Relaxed surfaces of Nb7N6Pt2 (R3m)

Miller indices refer to the conventional cell with roughly a = 2.9 Å, c = 72.1 Å. A slab's termination, or an adsorbate's site, needn't be the most stable one. Unless it was free, the lattice is the bulk crystal's, which may come from another functional.

A (0001) slab (6 N, 7 Nb and 2 Pt atoms), relaxed in r2SCAN:
15
Lattice="2.9343 0 0 -1.4671 2.5412 0 0 0 36.5229" pbc="T T F"
Pt 0 0 7.427
Nb 1.467 0.847 9.595
N 0 1.694 11.074
Nb 1.467 0.847 12.49
N 0 1.694 13.935
Nb 1.467 0.847 15.376
N 0 1.694 16.818
Nb 1.467 0.847 18.259
N 0 1.694 19.701
Nb 1.467 0.847 21.142
N 0 1.694 22.583
Nb 1.467 0.847 24.028
N 0 1.694 25.444
Nb 1.467 0.847 26.923
Pt 0 0 29.091

A (0001) slab with F added as an adsorbate (1 F, 42 N, 49 Nb and 14 Pt atoms), relaxed in r2SCAN with the first 56 atoms held:
106
Lattice="-1.4671 7.6235 0 -7.3357 2.5412 0 0 0 36.5229" pbc="T T F"
Pt 0 0 6.177
Pt -4.401 2.541 6.177
Pt -1.467 2.541 6.177
Pt -5.869 5.082 6.177
Pt -2.934 5.082 6.177
Pt -7.336 7.624 6.177
Pt -4.401 7.624 6.177
Nb -1.467 0.847 8.345
Nb -5.869 3.388 8.345
Nb -2.934 3.388 8.345
Nb -7.336 5.929 8.345
Nb -4.401 5.929 8.345
Nb -1.467 5.929 8.345
Nb -5.869 8.471 8.345
N -2.934 1.694 9.824
N -7.336 4.235 9.824
N -4.401 4.235 9.824
N -1.467 4.235 9.824
N -5.869 6.776 9.824
N -2.934 6.776 9.824
N -7.336 9.318 9.824
Nb -1.467 0.847 11.24
Nb -5.869 3.388 11.24
Nb -2.934 3.388 11.24
Nb -7.336 5.929 11.24
Nb -4.401 5.929 11.24
Nb -1.467 5.929 11.24
Nb -5.869 8.471 11.24
N -2.934 1.694 12.685
N -7.336 4.235 12.685
N -4.401 4.235 12.685
N -1.467 4.235 12.685
N -5.869 6.776 12.685
N -2.934 6.776 12.685
N -7.336 9.318 12.685
Nb -1.467 0.847 14.126
Nb -5.869 3.388 14.126
Nb -2.934 3.388 14.126
Nb -7.336 5.929 14.126
Nb -4.401 5.929 14.126
Nb -1.467 5.929 14.126
Nb -5.869 8.471 14.126
N -2.934 1.694 15.568
N -7.336 4.235 15.568
N -4.401 4.235 15.568
N -1.467 4.235 15.568
N -5.869 6.776 15.568
N -2.934 6.776 15.568
N -7.336 9.318 15.568
Nb -1.467 0.847 17.009
Nb -5.869 3.388 17.009
Nb -2.934 3.388 17.009
Nb -7.336 5.929 17.009
Nb -4.401 5.929 17.009
Nb -1.467 5.929 17.009
Nb -5.869 8.471 17.009
N -2.934 1.694 18.45
N -7.336 4.235 18.45
N -4.401 4.235 18.45
N -1.467 4.235 18.45
N -5.869 6.777 18.45
N -2.934 6.777 18.45
N -7.336 9.318 18.45
Nb -1.467 0.847 19.892
Nb -5.869 3.389 19.892
Nb -2.934 3.388 19.893
Nb -7.336 5.93 19.892
Nb -4.402 5.93 19.892
Nb -1.467 5.93 19.892
Nb -5.868 8.471 19.892
N -2.935 1.695 21.334
N -7.336 4.236 21.334
N -4.401 4.236 21.334
N -1.467 4.235 21.334
N -5.869 6.777 21.333
N -2.935 6.776 21.333
N -7.335 9.318 21.333
Nb -1.469 0.848 22.779
Nb -5.867 3.39 22.779
Nb -2.934 3.389 22.783
Nb -7.336 5.929 22.779
Nb -4.401 5.93 22.779
Nb -1.466 5.928 22.778
Nb -5.869 8.472 22.779
N -2.942 1.697 24.199
N -7.336 4.235 24.192
N -4.396 4.241 24.199
N -1.466 4.228 24.199
N -5.869 6.777 24.188
N -2.933 6.777 24.191
N -7.336 9.319 24.191
Nb -1.435 0.828 25.669
Nb -5.903 3.371 25.669
Nb -2.934 3.389 25.675
Nb -7.33 5.94 25.676
Nb -4.413 5.929 25.676
Nb -1.465 5.969 25.668
Nb -5.862 8.461 25.676
Pt -0.001 0.005 27.827
Pt -4.387 2.54 27.834
Pt -1.474 2.557 27.834
Pt -5.831 5.091 27.837
Pt -2.943 5.073 27.834
Pt -7.347 7.59 27.837
Pt -4.426 7.652 27.837
F -0.004 0.024 29.847

A (0001) slab with F added as an adsorbate (1 F, 42 N, 49 Nb and 14 Pt atoms), relaxed in r2SCAN with the first 56 atoms held:
106
Lattice="-1.4671 7.6235 0 -7.3357 2.5412 0 0 0 36.5229" pbc="T T F"
Pt 0 0 6.177
Pt -4.401 2.541 6.177
Pt -1.467 2.541 6.177
Pt -5.869 5.082 6.177
Pt -2.934 5.082 6.177
Pt -7.336 7.624 6.177
Pt -4.401 7.624 6.177
Nb -1.467 0.847 8.345
Nb -5.869 3.388 8.345
Nb -2.934 3.388 8.345
Nb -7.336 5.929 8.345
Nb -4.401 5.929 8.345
Nb -1.467 5.929 8.345
Nb -5.869 8.471 8.345
N -2.934 1.694 9.824
N -7.336 4.235 9.824
N -4.401 4.235 9.824
N -1.467 4.235 9.824
N -5.869 6.776 9.824
N -2.934 6.776 9.824
N -7.336 9.318 9.824
Nb -1.467 0.847 11.24
Nb -5.869 3.388 11.24
Nb -2.934 3.388 11.24
Nb -7.336 5.929 11.24
Nb -4.401 5.929 11.24
Nb -1.467 5.929 11.24
Nb -5.869 8.471 11.24
N -2.934 1.694 12.685
N -7.336 4.235 12.685
N -4.401 4.235 12.685
N -1.467 4.235 12.685
N -5.869 6.776 12.685
N -2.934 6.776 12.685
N -7.336 9.318 12.685
Nb -1.467 0.847 14.126
Nb -5.869 3.388 14.126
Nb -2.934 3.388 14.126
Nb -7.336 5.929 14.126
Nb -4.401 5.929 14.126
Nb -1.467 5.929 14.126
Nb -5.869 8.471 14.126
N -2.934 1.694 15.568
N -7.336 4.235 15.568
N -4.401 4.235 15.568
N -1.467 4.235 15.568
N -5.869 6.776 15.568
N -2.934 6.776 15.568
N -7.336 9.318 15.568
Nb -1.467 0.847 17.009
Nb -5.869 3.388 17.009
Nb -2.934 3.388 17.009
Nb -7.336 5.929 17.009
Nb -4.401 5.929 17.009
Nb -1.467 5.929 17.009
Nb -5.869 8.471 17.009
N -2.934 1.694 18.45
N -7.336 4.235 18.451
N -4.402 4.235 18.451
N -1.467 4.235 18.45
N -5.869 6.776 18.451
N -2.934 6.776 18.45
N -7.336 9.318 18.45
Nb -1.467 0.847 19.892
Nb -5.868 3.388 19.893
Nb -2.934 3.388 19.892
Nb -7.336 5.929 19.893
Nb -4.401 5.93 19.893
Nb -1.467 5.929 19.892
Nb -5.869 8.47 19.892
N -2.934 1.694 21.333
N -7.335 4.236 21.335
N -4.402 4.236 21.335
N -1.467 4.236 21.334
N -5.869 6.775 21.335
N -2.934 6.776 21.334
N -7.336 9.318 21.334
Nb -1.466 0.848 22.777
Nb -5.87 3.389 22.783
Nb -2.935 3.388 22.777
Nb -7.334 5.93 22.783
Nb -4.402 5.928 22.783
Nb -1.467 5.929 22.779
Nb -5.868 8.469 22.777
N -2.934 1.694 24.192
N -7.34 4.239 24.198
N -4.402 4.23 24.198
N -1.468 4.236 24.193
N -5.864 6.779 24.198
N -2.933 6.777 24.193
N -7.336 9.317 24.193
Nb -1.465 0.845 25.661
Nb -5.838 3.369 25.684
Nb -2.933 3.391 25.661
Nb -7.368 5.913 25.684
Nb -1.467 5.929 25.679
Nb -4.4 5.965 25.684
Nb -5.871 8.47 25.661
Pt -4.389 2.548 27.821
Pt -1.467 2.527 27.821
Pt -5.869 5.082 27.842
Pt -2.924 5.071 27.834
Pt -7.331 7.638 27.834
Pt -4.414 7.631 27.821
Pt -1.482 7.62 27.834
F -2.934 1.694 29.557
